Relaxed surfaces of NiWO4 (P2/c)

Miller indices refer to the conventional cell with roughly a = 4.6 Å, b = 5.7 Å, c = 4.9 Å, beta = 90.0°. A slab's termination, or an adsorbate's site, needn't be the most stable one. Unless it was free, the lattice is the bulk crystal's, which may come from another functional.

A (001) slab with O2H added as an adsorbate (HNi8O34W8, net moment 1 μB), relaxed in r2SCAN+U with the first 14 atoms held:
51
Lattice="5.6738 0 0 0 9.2212 0 0 0 25.2455" pbc="T T F"
O 5.463 0.096 6.38
O 5.465 4.692 6.382
O 3.014 3.57 6.863
O 3.02 8.184 6.863
W 4.331 4.468 7.649
W 4.334 9.085 7.651
Ni 1.868 2.366 7.828
Ni 1.874 6.977 7.825
O 3.51 1.369 8.287
O 3.515 5.979 8.282
O 0.634 1.112 8.635
O 0.641 5.724 8.632
O 5.029 3.56 9.128
O 5.033 8.17 9.127
O 2.145 3.496 9.427
O 2.108 8.099 9.439
W 0.962 0.141 10.136
Ni 3.747 2.279 10.12
W 1.002 4.736 10.12
Ni 3.711 6.936 10.112
O 2.159 1.22 10.906
O 2.157 5.832 10.928
O 5.052 0.972 10.999
O 5.042 5.62 11
O 0.599 3.643 11.704
O 3.49 3.413 11.822
O 3.504 8.006 11.839
O 0.611 8.236 11.766
Ni 1.93 2.314 12.6
W 4.65 4.543 12.565
Ni 1.941 6.943 12.656
W 4.697 9.06 12.661
O 3.547 1.134 13.304
O 3.531 5.741 13.352
O 0.663 1.042 13.599
O 0.61 5.68 13.6
O 5.101 3.527 14.05
O 4.95 8.097 14.147
O 2.122 3.203 14.451
O 2.135 7.861 14.504
Ni 3.86 2.3 14.877
W 1.158 4.644 15.049
W 1.469 0.236 15.086
Ni 3.739 6.823 15.057
O 2.817 1.076 15.899
O 2.468 5.541 15.885
O 0.327 0.074 16.343
O 0.023 4.451 16.336
O 4.015 7.5 16.943
H 2.848 6.116 17.297
O 3.369 6.794 17.85
